Relaxed structures: amorphous Si77Y14Al9 oxynitride with 36% N

A learned potential made each cell by melting and quenching, and set its density. DFT then relaxed only the atoms.

A cell of the glass (Al3N17O31Si23Y4), relaxed in r2SCAN:
78
Lattice="9.9909 0 0 0 9.9909 0 0 0 9.9909" pbc="T T T"
O 4.771 0.877 0.338
N 9.911 9.769 0.325
Si 6.122 1.673 0.466
O 6.118 7.497 0.634
O 7.37 0.677 0.712
O 3.154 8.11 0.713
O 1.022 6.404 1.023
Si 2.171 2.717 1.236
Y 9.418 5.189 1.342
N 2.192 1.06 1.389
O 3.675 3.382 1.647
Si 0.721 0.184 1.706
Si 2.118 7.402 1.685
O 8.526 7.361 1.663
O 6.154 2.72 1.76
Si 6.957 7.048 1.947
O 6.993 5.495 2.428
N 1.353 3.681 2.47
N 1.245 8.672 2.561
Si 4.918 3.046 2.712
Al 2.934 4.762 2.814
O 2.914 6.447 2.755
Al 9.65 7.787 2.986
N 0.239 1.126 3.234
O 6.453 7.791 3.358
O 4.579 4.411 3.579
O 9.697 6.09 3.558
Y 2.821 0.198 3.696
O 4.67 1.845 3.815
Si 0.866 2.695 3.827
O 6.62 0.419 4.018
N 8.805 8.843 4.209
Si 7.134 8.921 4.37
Si 9.689 0.219 4.627
Y 6.392 5.295 4.598
N 6.904 3.084 4.745
N 9.686 3.664 4.722
N 2.169 2.222 4.83
Si 6.005 1.653 4.87
Si 9.778 5.37 5.015
N 3.702 8.868 5.375
Si 8.403 2.844 5.523
O 8.82 1.262 5.572
N 1.097 9.919 5.603
O 1.141 5.92 5.701
O 8.413 5.708 5.921
N 6.523 8.653 5.932
O 4.849 6.449 6.203
Si 1.775 1.459 6.279
Si 4.901 8.141 6.317
Si 2.34 8.98 6.421
N 5.796 1.297 6.605
O 5.331 4.11 6.953
O 8.254 3.343 7.088
O 2.692 0.45 7.271
Si 1.58 6.252 7.288
Si 6.509 9.751 7.299
O 1.303 2.592 7.367
Si 4.41 5.403 7.442
N 2.243 7.762 7.512
N 2.772 4.979 7.625
Si 5.333 2.606 7.687
Al 8.549 5.812 7.82
O 0.238 5.935 8.102
N 5.261 8.685 8.063
Si 2.394 3.43 8.249
O 7.818 9.975 8.233
O 3.797 2.568 8.257
O 7.38 6.97 8.31
Si 8.014 3.149 8.685
O 4.964 6.063 8.799
N 6.413 2.611 9.006
Si 5.981 7.333 9
O 9.034 2.087 9.312
O 8.324 4.635 9.271
Y 3.208 9.733 9.435
Si 8.612 0.511 9.646
O 1.841 3.413 9.787

A cell of the glass (Al3N17O31Si23Y4), relaxed in r2SCAN:
78
Lattice="9.9909 0 0 0 9.9909 0 0 0 9.9909" pbc="T T T"
Si 6.832 1.659 0.051
N 7.056 9.958 0.08
O 4.016 4.105 0.418
Si 1.885 6.176 0.426
N 3 9.457 0.465
Y 7.643 4.307 0.982
O 2.449 2.127 1.224
O 6.989 7.679 1.46
O 6.693 2.281 1.62
Si 3.043 3.607 1.62
N 1.868 4.867 1.581
N 1.36 7.296 1.643
Si 7.357 9.273 1.596
Si 2.48 8.607 1.994
O 8.949 9.487 2.038
O 9.443 5.343 2.743
Si 1.008 5.903 2.702
O 3.831 7.984 2.656
O 9.055 2.406 2.832
O 3.961 3.571 2.917
N 6.528 9.845 3.008
Al 7.457 1.579 3.084
N 1.545 9.57 3.149
O 6.897 4.46 3.208
Y 5.701 7.527 3.438
Si 9.833 9.352 3.39
O 3.89 0.827 3.788
Al 5.381 3.692 3.862
Al 8.468 4.7 4.104
O 9.51 7.91 4.077
Si 5.391 0.359 4.218
Si 9.91 2.143 4.223
O 1.568 6.044 4.216
Si 2.412 0.473 4.38
N 9.145 0.551 4.54
N 6.217 2.026 4.51
N 1.508 1.868 4.765
O 9.361 3.424 5.091
O 4.908 4.794 5.147
N 5.26 8.957 5.222
N 8.015 6.027 5.316
Si 9.064 7.337 5.528
O 2.687 9.508 5.732
Si 1.821 6.123 5.845
Si 8.694 0.174 6.155
Si 6.51 2.35 6.207
N 3.407 6.817 6.194
Si 3.937 8.525 6.223
O 8.261 8.601 6.265
O 1.888 4.636 6.452
Si 4.53 5.491 6.548
N 0.417 6.921 6.538
O 7.084 3.831 6.619
O 7.56 1.193 6.696
O 5.021 2.142 6.808
Si 7.378 5.452 6.818
Y 1.349 2.681 6.873
O 5.936 6.289 7.04
O 9.97 0.383 7.208
N 4.341 4.452 7.944
O 4.342 8.671 7.912
Si 4.372 2.672 8.237
N 8.256 6.014 8.164
Si 9.786 6.715 8.16
O 1.809 8.626 8.271
N 2.85 1.93 8.502
Si 0.462 9.499 8.538
O 9.387 8.264 8.805
Y 6.857 7.702 9.092
Si 3.207 8.374 9.1
O 0.777 5.966 9.22
O 5.438 2.098 9.315
Si 4.475 5.312 9.445
O 0.776 0.657 9.629
O 7.935 2.772 9.557
N 3.363 6.691 9.63
Si 2.369 1.099 9.945
O 5.984 5.724 9.902

A cell of the glass (Al2N19O32Si25Y5), relaxed in r2SCAN:
83
Lattice="10.2367 0 0 0 10.2367 0 0 0 10.2367" pbc="T T T"
N 4.28 7.658 0.085
O 4.335 4.725 0.324
Y 9.58 0.962 0.498
Si 5.493 3.553 0.596
O 4.842 2.058 0.672
N 5.864 9.717 0.817
Y 8.565 4.473 1.108
Si 10.226 7.938 1.217
N 1.566 8.761 1.177
Si 5.362 8.097 1.315
Si 4.953 0.74 1.647
O 9.206 9.221 1.591
O 6.639 7.145 1.655
O 8.417 2.246 1.764
N 0.948 1.413 1.921
O 3.458 0.247 2.026
N 6.446 3.814 1.981
Si 1.857 10.226 2.232
N 9.786 6.713 2.317
O 0.393 4.184 2.487
O 4.507 8.093 2.714
Si 7.14 2.39 2.755
N 5.961 1.131 2.957
Si 0.965 2.7 3.053
Y 7.968 8.182 3.058
O 2.517 2.967 3.373
O 8.386 4.828 3.365
Si 9.921 5.413 3.416
N 3.682 5.481 3.511
O 1.391 9.926 3.784
Si 3.969 7.058 3.882
Y 6.195 5.087 4.026
Si 3.351 4.028 4.298
N 7.678 2.081 4.4
O 0.08 2.651 4.477
Si 6.504 0.79 4.569
O 2.766 7.863 4.625
N 4.87 3.403 4.656
O 9.779 8.354 4.732
O 6.96 9.448 4.681
O 5.28 6.983 4.913
O 7.799 6.832 5.03
N 0.12 5.741 5.119
Si 0.49 9.654 5.09
Si 9.082 2.047 5.383
O 9.615 0.5 5.54
Si 9.314 7.033 5.618
N 2.362 3.945 5.815
N 5.771 1.116 6.05
Si 5.316 2.779 6.108
Si 2.625 8.077 6.22
O 3.099 1.153 6.261
Si 1.332 5.206 6.299
Y 6.386 8.089 6.338
N 1.397 9.288 6.503
O 6.337 4.045 6.705
O 4.097 8.701 6.688
O 2.118 6.604 6.765
Si 2.686 2.582 6.913
Al 4.41 0.248 6.962
N 8.809 2.568 7.075
O 9.042 7.48 7.145
N 4.26 3.027 7.543
O 0.579 4.512 7.603
N 1.325 1.876 7.876
Si 1.253 0.022 7.957
Si 10.222 3.033 8.027
Si 5.393 4.208 8.065
O 4.787 5.727 8.323
O 5.14 0.045 8.507
Al 9.088 8.398 8.645
Si 7.862 2.607 8.669
O 7.333 8.819 8.738
O 10.026 9.958 8.675
O 2.356 9.424 8.933
O 7.454 1.109 9.332
N 6.494 3.662 9.31
Si 6.406 10.024 9.414
N 9.318 3.068 9.502
O 2.343 6.607 9.558
Si 3.931 6.091 9.716
O 9.771 7.479 9.951
Si 2.598 8.217 10.079

A cell of the glass (Al3N17O31Si23Y4), relaxed in r2SCAN:
78
Lattice="9.9909 0 0 0 9.9909 0 0 0 9.9909" pbc="T T T"
O 9.393 2.004 0.018
Si 0.04 3.501 0.103
Si 7.863 5.392 0.185
N 1.705 3.472 0.292
O 3.077 8.887 0.373
O 3.942 4.805 0.492
Si 2.272 5.037 0.584
O 4.355 1.13 1.012
N 6.435 5.982 1.002
N 9.184 4.652 1.239
Al 6.563 7.839 1.248
O 0.447 0.101 1.418
N 8.411 8.202 1.444
Si 5.263 4.85 1.526
Si 3.916 9.612 1.572
O 5.919 3.371 1.654
O 5.267 8.796 1.817
Al 5.679 1.686 2.01
O 7.231 1.023 2.335
N 1.752 5.285 2.257
Si 9.661 8.965 2.286
Si 0.086 5.267 2.611
O 0.901 7.979 2.68
O 4.464 4.929 2.982
N 3.02 9.833 3.054
O 3.322 7.159 3.233
Si 3.02 5.579 3.436
Si 2.256 8.347 3.505
O 9.173 9.744 3.619
Si 7.686 0.36 3.719
O 5 1.594 3.658
O 7.138 5.292 3.701
N 9.703 5.642 4.23
Si 3.587 0.997 4.264
O 6.749 9.154 4.298
Y 6.269 3.484 4.37
O 2.795 2.393 4.613
O 7.673 1.604 4.849
N 2.518 5.027 4.956
Si 8.034 5.702 4.962
O 1.859 8.182 5.05
Si 0.898 5.206 5.532
Si 3.244 3.595 5.684
N 3.585 0.153 5.757
O 0.366 3.732 5.831
O 4.814 3.858 5.76
Si 7.015 8.493 5.801
O 7.715 4.405 6.023
N 7.593 6.955 5.953
O 0.91 0.325 6.206
Si 2.107 9.288 6.2
Si 7.511 1.125 6.443
O 8.046 9.617 6.48
O 5.921 1.263 6.758
N 5.627 8.544 6.77
Si 4.843 0.006 6.896
N 0.993 6.156 6.983
Y 0.716 2.16 7.139
O 2.776 3.123 7.197
O 8.333 2.12 7.381
Al 8.157 3.855 7.636
O 3.924 6.162 7.719
N 2.392 8.452 7.701
Y 6.013 6.655 7.797
Si 2.439 6.72 7.871
O 4.142 0.368 8.382
N 9.736 4.159 8.538
Si 0.239 5.8 8.502
O 7.131 4.509 8.942
Si 2.758 9.564 8.914
N 1.699 0.892 9.084
O 9.351 9.433 9.135
N 8.818 6.579 9.19
Y 3.406 2.507 9.265
N 1.716 6.153 9.393
O 6.834 8.22 9.449
Si 8.464 8.195 9.701
Si 0.241 0.601 9.912

A cell of the glass (Al3N17O31Si23Y4), relaxed in r2SCAN:
78
Lattice="9.9909 0 0 0 9.9909 0 0 0 9.9909" pbc="T T T"
Si 9.323 1.042 0.077
N 8.467 2.553 0.208
Si 0.098 7.638 0.156
Y 6.516 8.641 0.233
Y 2.246 3.389 0.444
O 6.084 0.695 0.866
N 3.239 1.193 0.889
O 6.365 6.267 1.2
O 3.911 4.652 1.385
O 9.222 0.219 1.469
Si 4.693 0.652 1.643
O 9.98 7.191 1.71
Si 8.078 3.127 1.781
O 4.56 8.946 1.846
N 1.427 4.896 1.915
N 8.585 4.77 2.054
O 6.436 3.663 2.173
Si 6.978 5.354 2.364
Si 0.034 5.694 2.397
Si 2.953 5.335 2.55
O 3.383 6.871 2.933
N 7.915 1.931 3.017
Si 8.698 0.331 3.06
N 5.002 1.385 3.237
Si 4.189 8.255 3.319
O 7.67 9.115 3.364
Si 6.309 2.442 3.559
O 6.592 5.758 3.82
O 3.009 4.488 3.954
O 9.985 6.036 4.011
O 9.914 0.223 4.099
O 3.316 9.427 4.088
O 5.473 8.092 4.222
O 2.576 1.859 4.36
Si 3.908 0.906 4.51
Si 2.236 3.361 4.803
Al 6.997 8.552 4.937
N 6.113 3.218 5.075
N 0.521 3.605 5.142
Al 6.475 5.097 5.417
Si 9.858 5.22 5.402
Al 9.793 9.816 5.804
O 8.275 5.021 5.861
N 4.74 0.991 6.078
N 7.994 9.557 6.179
O 2.853 3.468 6.277
O 6.81 7.103 6.257
Si 5.77 2.351 6.529
Si 0.068 2.768 6.52
O 0.377 1.275 6.636
N 4.896 5.487 6.56
O 4.423 8.341 6.661
N 0.551 5.813 6.799
O 0.799 8.744 6.785
Si 5.328 7.061 7.05
Si 3.828 4.319 7.211
N 7.249 2.067 7.444
Si 4.552 9.809 7.406
Si 7.455 0.312 7.609
O 4.932 3.195 7.735
Y 8.524 6.343 7.811
O 9.512 3.416 7.883
O 2.562 7.233 7.984
Si 1.853 8.69 7.983
Si 1.642 5.907 8.074
N 6.004 9.729 8.255
N 3.016 9.944 8.268
Si 8.011 3.119 8.586
N 2.84 4.724 8.563
O 5.667 7.019 8.674
O 8.621 0.287 8.829
O 7.33 4.58 8.762
O 0.524 6.242 9.292
Y 5.285 5.138 9.639
O 8.552 7.76 9.575
N 1.222 8.859 9.662
Si 2.246 0.329 9.809
O 0.929 1.479 9.784

A cell of the glass (Al3N18O31Si23Y5), relaxed in r2SCAN:
80
Lattice="10.0866 0 0 0 10.0866 0 0 0 10.0866" pbc="T T T"
O 10.068 3.795 0.11
N 1.447 8.66 0.126
O 7.469 9.919 0.09
Al 8.381 4.384 0.227
N 2.431 3.683 0.39
O 0.722 1.26 0.473
Si 7.761 8.43 0.506
O 7.41 2.948 0.584
O 5.084 2.023 0.726
Si 2.92 5.359 0.809
Si 5.051 7.209 0.897
Si 1.006 2.804 1.022
N 4.528 5.567 1.394
N 6.627 7.519 1.489
O 3.857 8.178 1.525
O 8.353 5.373 1.626
Si 2.218 8.041 1.596
O 8.96 8.027 1.601
Si 6.294 2.45 1.707
N 1.829 6.345 1.676
Si 7.997 6.787 2.277
O 6.92 1.176 2.514
N 0.928 2.564 2.682
O 5.843 3.61 2.748
Si 4.702 4.759 2.913
O 1.656 8.798 2.934
O 3.227 4.07 3.247
Y 0.106 0.191 3.402
O 3.185 1.412 3.732
Si 2.264 2.783 3.684
Y 1.017 6.168 3.803
N 8.363 6.62 3.945
Si 6.96 0.52 4.026
O 5.054 5.758 4.159
N 8.1 9.383 4.238
O 5.441 0.145 4.479
O 7.531 1.797 4.841
Si 4.198 1.095 4.991
O 0.232 7.963 4.97
Si 8.683 7.996 4.973
O 2.732 6.516 5.089
O 1.785 3.021 5.205
O 7.508 4.336 5.335
Si 8.53 5.565 5.326
O 4.849 2.527 5.381
N 10.08 4.957 5.417
O 0.405 0.317 5.569
Si 4.249 6.079 5.57
Y 2.164 8.701 5.835
Si 7.856 2.874 5.965
Si 0.636 3.615 6.209
N 3.394 0.409 6.286
O 4.494 4.756 6.526
N 8.25 6.926 6.497
N 9.404 2.514 6.615
N 4.643 7.293 6.677
Si 5.057 3.278 6.798
Si 9.64 0.784 6.904
O 6.691 2.935 7.132
O 8.138 0.259 7.292
O 1.432 3.81 7.585
Y 6.443 8.405 7.584
Si 3.916 0.855 7.83
O 2.467 8.006 7.884
O 5.367 0.091 8.059
O 0.518 0.189 8.127
N 4.428 2.517 8.129
Si 8.743 6.48 8.208
Si 3.918 7.071 8.238
N 0.276 6.347 8.626
O 8.056 5.103 8.732
Y 6.824 1.444 8.914
Al 1.21 4.701 9
Si 1.521 7.346 9.108
O 8.057 7.718 9.087
N 2.94 0.807 9.218
N 2.771 6.059 9.259
N 5.133 7.469 9.298
Si 1.424 0.194 9.506
Al 3.68 2.415 9.806
